Relaxed structures: Cmcm ScSi(001) on R-3c AlF3(0001)

4 cells of ScSi(001) on 4 of AlF3(0001), with [100] along [1-100]; the film is strained by +4.2% and −3.0% in the plane and −0.7% along its normal. The learned potential PET-MAD placed the film on the substrate, for up to three pairs of terminations. DFT then relaxed up to 6 Å on each side of the interface, with the rest of the substrate held and the rest of the film rigid, and the same atoms of each slab alone.

The interface (36 Al, 108 F, 28 Sc and 28 Si atoms), relaxed in r2SCAN+rVV10:
200
Lattice="-7.1927 -4.1527 0 4.7951 -8.3054 0 0 0 46.08" pbc="T T F"
F -2.363 -6.903 7.107
F -4.76 -2.751 7.107
F 2.723 -6.011 7.316
F 0.325 -1.858 7.316
F 1.335 -8.228 7.705
F -1.063 -4.075 7.705
Al 2.224 -7.052 8.492
Al -0.174 -2.899 8.492
Al 0.018 -11.043 8.717
Al -2.379 -6.89 8.717
F -1.505 -10.809 9.52
F -1.936 -8.37 9.509
F -3.902 -6.656 9.52
F -4.333 -4.217 9.509
F 2.954 -8.279 9.633
F 0.884 -6.622 9.603
F 0.557 -4.127 9.633
F -1.514 -2.469 9.603
F 0.938 -9.942 9.666
F 3.282 -5.855 9.692
F -1.46 -5.789 9.666
F 0.885 -1.702 9.692
Al -2.476 -9.719 10.646
Al -4.873 -5.567 10.646
Al 2.438 -9.647 10.671
Al 0.04 -5.494 10.671
F -2.875 -11.082 11.725
F -0.98 -9.413 11.657
F 1.448 -8.561 11.71
F -3.338 -8.539 11.692
F -5.272 -6.929 11.725
F -0.502 -6.91 11.688
F -3.378 -5.261 11.657
F 1.463 -5.271 11.724
F -5.736 -4.387 11.692
F -0.949 -4.408 11.71
F -2.899 -2.757 11.688
F -0.934 -1.119 11.724
Al -0.01 -8.302 12.735
Al -2.408 -4.149 12.735
Al -4.787 -8.306 12.758
Al -7.184 -4.154 12.758
F -1.441 -11.346 13.789
F 0.484 -9.69 13.789
F -1.441 -8.033 13.789
F 3.354 -8.033 13.789
F -3.839 -7.194 13.789
F 0.957 -7.194 13.789
F -1.913 -5.537 13.789
F 2.882 -5.537 13.789
F -3.839 -3.88 13.789
F 0.957 -3.88 13.789
F -1.441 -3.041 13.789
F 0.484 -1.384 13.789
Al -2.398 -6.921 14.829
Al 2.398 -6.921 14.829
Al -4.795 -2.768 14.829
Al 0 -2.768 14.829
F -0.957 -9.962 15.869
F -2.882 -8.305 15.869
F 1.913 -8.305 15.869
F -0.957 -6.649 15.869
F 3.839 -6.649 15.869
F -3.354 -5.809 15.869
F 1.441 -5.809 15.869
F -5.28 -4.153 15.869
F -0.485 -4.153 15.869
F -3.354 -2.496 15.869
F 1.441 -2.496 15.869
F -0.957 -1.657 15.869
Al -2.398 -9.69 16.909
Al -4.795 -5.537 16.909
Al 0 -5.537 16.909
Al -2.398 -1.384 16.909
F -1.913 -11.074 17.949
F -3.839 -9.417 17.949
F 0.956 -9.417 17.949
F -1.441 -8.578 17.949
F 3.354 -8.578 17.949
F -4.311 -6.921 17.949
F 0.484 -6.921 17.949
F -6.236 -5.264 17.949
F -1.441 -5.264 17.949
F -3.839 -4.425 17.949
F 0.956 -4.425 17.949
F -1.913 -2.768 17.949
Al 0 -8.305 18.989
Al -2.398 -4.153 18.989
Al 2.398 -4.153 18.989
Al 0 0 18.989
F -0.485 -9.69 20.029
F -3.354 -8.033 20.029
F 1.441 -8.033 20.029
F -0.957 -7.194 20.029
F 3.839 -7.194 20.029
F -2.882 -5.537 20.029
F 1.913 -5.537 20.029
F -5.752 -3.88 20.029
F -0.957 -3.88 20.029
F -3.354 -3.041 20.029
F 1.441 -3.041 20.029
F -0.485 -1.384 20.029
Al 0.003 -11.069 21.085
Al -2.426 -6.905 21.053
Al 2.407 -6.933 21.078
Al 0.008 -2.772 21.074
F -1.497 -10.729 21.979
F 1.039 -9.982 22.106
F -2.06 -8.258 22.125
F 2.945 -8.313 22.13
F -3.896 -6.609 22.059
F -1.403 -5.84 22.05
F 0.544 -4.195 22.057
F 0.908 -1.626 22.133
F 0.966 -6.708 22.159
F 3.311 -5.833 22.188
F -4.421 -4.131 22.206
F -1.405 -2.514 22.177
Al -2.388 -9.678 23.144
Al 0.015 -5.543 23.119
Al -4.856 -5.602 23.205
Al -2.323 -1.365 23.201
F -0.785 -9.296 23.833
F -1.032 -4.425 23.992
F -5.404 -7.107 24.055
F -3.307 -5.331 24.094
F -2.462 -11.102 24.165
F 1.499 -8.543 24.198
F -0.598 -6.849 24.254
F 1.355 -5.331 24.322
F -2.938 -2.702 24.284
F -3.378 -8.798 24.42
F -0.938 -1.104 24.375
F -5.693 -4.648 24.492
Al 0 -8.28 25.074
Al -2.408 -4.164 25.087
Al -2.382 -12.347 25.436
Al 2.309 -4.15 25.356
F 3.269 -7.468 25.919
F -4.079 -6.876 25.969
F -1.013 -9.232 26.117
F -1.129 -3.574 26.123
F 0.768 -7.554 26.412
F -3.437 -4.451 26.416
Si 1.715 -4.826 27.829
Si -6.201 -3.934 27.837
Sc 2.772 -7.416 27.895
Sc -4.401 -6.102 27.854
Sc -0.484 -9.315 28.098
Si -1.802 -6.844 28.106
Sc -1.174 -4.168 28.091
Si -2.635 -1.751 28.079
Si -2.164 -10.886 29.684
Si 1.014 -3.503 29.703
Sc -3.384 -8.466 29.817
Sc -0.48 -1.252 29.822
Si 1.495 -8.769 29.906
Sc 0.211 -6.382 29.901
Si -2.641 -5.62 29.899
Sc -4.056 -3.313 29.871
Si 1.731 -4.873 31.628
Si -6.135 -3.877 31.626
Sc -0.581 -9.344 31.673
Sc 3.043 -7.241 31.671
Si -1.885 -6.992 31.709
Sc -4.741 -6.201 31.673
Sc -1.116 -4.114 31.681
Si -2.494 -1.809 31.71
Si -2.096 -10.803 33.492
Si 1.5 -8.727 33.492
Sc -3.429 -8.476 33.491
Sc 0.167 -6.4 33.491
Si -2.695 -5.612 33.492
Si 0.901 -3.536 33.492
Sc -4.029 -3.285 33.491
Sc -0.432 -1.209 33.491
Sc -0.562 -9.298 35.296
Sc 3.034 -7.221 35.296
Si -1.91 -6.963 35.29
Sc -4.758 -6.183 35.296
Si 1.687 -4.886 35.29
Sc -1.162 -4.107 35.296
Si -6.106 -3.848 35.29
Si -2.509 -1.772 35.29
Si -2.087 -10.811 37.119
Si 1.509 -8.734 37.119
Sc -3.443 -8.46 37.126
Sc 0.153 -6.384 37.126
Si -2.687 -5.62 37.119
Si 0.91 -3.543 37.119
Sc -4.043 -3.269 37.126
Sc -0.447 -1.193 37.126
Sc -0.545 -9.325 38.877
Sc 3.051 -7.249 38.877
Sc -4.741 -6.211 38.877
Sc -1.144 -4.134 38.877
Si -1.99 -6.824 39.02
Si 1.607 -4.747 39.02
Si -6.185 -3.709 39.02
Si -2.589 -1.633 39.02

The strained slab of Cmcm ScSi(001) alone (28 Sc and 28 Si atoms), relaxed in r2SCAN+rVV10:
56
Lattice="-7.1927 -4.1527 0 4.7951 -8.3054 0 0 0 25.6" pbc="T T F"
Si -2.021 -6.857 7.212
Si 1.576 -4.781 7.212
Si -6.217 -3.742 7.212
Si -2.62 -1.666 7.212
Sc -0.575 -9.36 7.366
Sc 3.021 -7.284 7.366
Sc -4.771 -6.246 7.366
Sc -1.175 -4.17 7.366
Si -2.105 -10.864 9.122
Si 1.492 -8.788 9.122
Sc -3.47 -8.499 9.124
Sc 0.127 -6.423 9.124
Si -2.704 -5.673 9.122
Si 0.892 -3.597 9.122
Sc -4.069 -3.308 9.124
Sc -0.472 -1.232 9.124
Sc -0.586 -9.345 10.968
Sc 3.011 -7.268 10.968
Si -1.933 -7.005 10.983
Sc -4.781 -6.23 10.968
Si 1.663 -4.929 10.983
Sc -1.185 -4.154 10.968
Si -6.129 -3.89 10.983
Si -2.533 -1.814 10.983
Si -2.127 -10.834 12.802
Si 1.469 -8.758 12.802
Sc -3.46 -8.507 12.801
Sc 0.136 -6.431 12.801
Si -2.727 -5.643 12.802
Si 0.87 -3.567 12.802
Sc -4.06 -3.316 12.801
Sc -0.463 -1.24 12.801
Sc -0.593 -9.329 14.606
Sc 3.003 -7.252 14.606
Si -1.941 -6.994 14.6
Sc -4.789 -6.214 14.606
Si 1.655 -4.918 14.6
Sc -1.193 -4.138 14.606
Si -6.137 -3.879 14.6
Si -2.54 -1.803 14.6
Si -2.118 -10.842 16.429
Si 1.478 -8.765 16.429
Sc -3.475 -8.491 16.436
Sc 0.122 -6.415 16.436
Si -2.718 -5.651 16.429
Si 0.879 -3.575 16.429
Sc -4.074 -3.3 16.436
Sc -0.478 -1.224 16.436
Sc -0.576 -9.356 18.186
Sc 3.02 -7.28 18.186
Sc -4.772 -6.242 18.186
Sc -1.175 -4.166 18.186
Si -2.021 -6.855 18.33
Si 1.575 -4.779 18.33
Si -6.216 -3.74 18.33
Si -2.62 -1.664 18.33

The interface (36 Al, 108 F, 28 Sc and 28 Si atoms), relaxed in r2SCAN+rVV10:
200
Lattice="-7.1927 -4.1527 0 4.7951 -8.3054 0 0 0 46.08" pbc="T T F"
F 2.424 -6.735 6.598
F 0.027 -2.582 6.598
Al 2.452 -6.866 8.223
Al 0.054 -2.714 8.223
F -1.604 -10.5 8.875
F 1.041 -9.726 8.946
F -4.001 -6.348 8.875
F -1.356 -5.573 8.946
F -3.897 -9.733 9.024
F 3.098 -8.257 8.983
F 0.938 -6.662 8.991
F -6.295 -5.58 9.024
F 0.7 -4.105 8.983
F -1.46 -2.51 8.991
Al 2.319 -9.668 10.021
Al -0.079 -5.516 10.021
Al -2.411 -9.765 10.125
Al -4.809 -5.612 10.125
F -2.954 -11.094 11.132
F -0.968 -9.345 11.058
F -3.328 -8.533 11.055
F 1.491 -8.493 11.136
F -5.352 -6.941 11.132
F -0.512 -6.893 11.096
F 1.435 -5.284 11.07
F -3.366 -5.192 11.058
F -5.726 -4.38 11.055
F -0.906 -4.34 11.136
F -2.909 -2.741 11.096
F -0.963 -1.131 11.07
Al 0.009 -8.269 12.127
Al 2.387 -4.186 12.136
Al -2.388 -4.117 12.127
Al -0.01 -0.033 12.136
F -1.446 -11.362 13.164
F 0.466 -9.684 13.161
F 3.354 -8.067 13.199
F -1.442 -8.03 13.18
F -3.843 -7.209 13.164
F 0.946 -7.163 13.196
F 2.913 -5.56 13.154
F -1.932 -5.532 13.161
F -3.839 -3.878 13.18
F 0.956 -3.914 13.199
F -1.452 -3.01 13.196
F 0.515 -1.407 13.154
Al -2.398 -6.921 14.223
Al 2.398 -6.921 14.223
Al -4.795 -2.768 14.223
Al 0 -2.768 14.223
F -0.957 -9.962 15.263
F -2.882 -8.305 15.263
F 1.913 -8.305 15.263
F -0.957 -6.649 15.263
F 3.839 -6.649 15.263
F -3.354 -5.809 15.263
F 1.441 -5.809 15.263
F -5.28 -4.153 15.263
F -0.485 -4.153 15.263
F -3.354 -2.496 15.263
F 1.441 -2.496 15.263
F -0.957 -1.657 15.263
Al -2.398 -9.69 16.303
Al -4.795 -5.537 16.303
Al 0 -5.537 16.303
Al -2.398 -1.384 16.303
F -1.913 -11.074 17.343
F -3.839 -9.417 17.343
F 0.956 -9.417 17.343
F -1.441 -8.578 17.343
F 3.354 -8.578 17.343
F -4.311 -6.921 17.343
F 0.484 -6.921 17.343
F -6.236 -5.264 17.343
F -1.441 -5.264 17.343
F -3.839 -4.425 17.343
F 0.956 -4.425 17.343
F -1.913 -2.768 17.343
Al 0 -8.305 18.383
Al -2.398 -4.153 18.383
Al 2.398 -4.153 18.383
Al 0 0 18.383
F -0.485 -9.69 19.423
F -3.354 -8.033 19.423
F 1.441 -8.033 19.423
F -0.957 -7.194 19.423
F 3.839 -7.194 19.423
F -2.882 -5.537 19.423
F 1.913 -5.537 19.423
F -5.752 -3.88 19.423
F -0.957 -3.88 19.423
F -3.354 -3.041 19.423
F 1.441 -3.041 19.423
F -0.485 -1.384 19.423
Al -2.398 -6.921 20.463
Al 2.398 -6.921 20.463
Al -4.795 -2.768 20.463
Al 0 -2.768 20.463
F 2.954 -8.33 21.431
F -1.455 -10.782 21.512
F 0.979 -9.964 21.483
F -1.928 -8.308 21.5
F 0.968 -6.685 21.515
F -3.834 -6.582 21.529
F -1.415 -5.827 21.522
F 3.322 -5.789 21.497
F 0.476 -4.172 21.524
F -4.329 -4.124 21.525
F -1.45 -2.558 21.482
F 0.932 -1.65 21.532
Al -2.462 -9.666 22.544
Al -2.33 -1.4 22.481
Al 0.035 -5.599 22.578
Al -4.843 -5.472 22.587
F 1.508 -8.535 23.411
F -2.874 -2.782 23.537
F -0.93 -1.098 23.536
F -2.944 -11.04 23.578
F -1.05 -9.455 23.635
F -3.381 -8.517 23.583
F -0.472 -7.056 23.573
F -5.251 -6.839 23.644
F -3.41 -5.172 23.627
F 1.418 -5.204 23.649
F -0.944 -4.535 23.634
F -5.776 -4.319 23.662
Al 0.16 -8.565 24.488
Al -2.338 -4.128 24.578
Al -4.773 -8.181 24.738
Al 4.693 -8.223 24.69
F 0.574 -9.854 25.507
F 3.039 -7.997 25.462
F 2.871 -5.553 25.573
F -1.522 -2.962 25.581
F 0.402 -1.326 25.624
F 0.614 -7.412 25.69
F 0.942 -3.636 25.701
F -3.703 -7.355 25.887
F -2.47 -5.22 25.897
F -1.842 -11.41 26.045
Al 2.09 -6.831 26.489
Al -0.191 -2.555 26.808
F 0.885 -5.598 27.03
F -1.334 -1.263 27.362
Sc -2.862 -6.463 27.713
Sc -1.811 -11.48 28.214
Si -1.032 -8.844 28.467
Si -5.398 -5.834 28.457
Si -1.681 -3.933 28.537
Sc 1.727 -9.641 28.57
Sc 1.096 -4.507 28.722
Si 2.611 -6.842 28.78
Si -0.359 -10.199 30.303
Si -4.513 -7.054 30.286
Sc -3.785 -4.253 30.286
Sc -3.111 -9.367 30.388
Si 3.353 -8.213 30.444
Sc 0.396 -7.394 30.444
Si -0.941 -5.055 30.434
Sc -0.179 -2.218 30.461
Sc -1.819 -11.709 32.242
Sc 1.719 -9.665 32.224
Si -1.099 -8.88 32.234
Si 2.516 -6.799 32.219
Sc -2.466 -6.537 32.226
Si -5.291 -5.753 32.217
Sc 1.159 -4.448 32.241
Si -1.721 -3.684 32.244
Si -0.306 -10.234 34.057
Sc -3.169 -9.447 34.056
Si 3.29 -8.158 34.057
Sc 0.427 -7.371 34.056
Si -4.502 -7.12 34.057
Si -0.906 -5.044 34.057
Sc -3.768 -4.256 34.056
Sc -0.172 -2.18 34.056
Sc -1.84 -11.74 35.861
Sc 1.756 -9.664 35.861
Si -1.092 -8.884 35.855
Si 2.504 -6.808 35.855
Sc -2.44 -6.549 35.861
Si -5.288 -5.769 35.855
Sc 1.157 -4.473 35.861
Si -1.691 -3.693 35.855
Si -0.315 -10.227 37.684
Sc -3.155 -9.463 37.691
Si 3.281 -8.151 37.684
Sc 0.442 -7.387 37.691
Si -4.511 -7.112 37.684
Si -0.915 -5.036 37.684
Sc -3.754 -4.272 37.691
Sc -0.158 -2.196 37.691
Sc -1.858 -11.712 39.441
Sc 1.739 -9.636 39.441
Sc -2.457 -6.521 39.441
Sc 1.139 -4.445 39.441
Si -1.012 -9.023 39.585
Si 2.584 -6.947 39.585
Si -5.208 -5.909 39.585
Si -1.612 -3.832 39.585
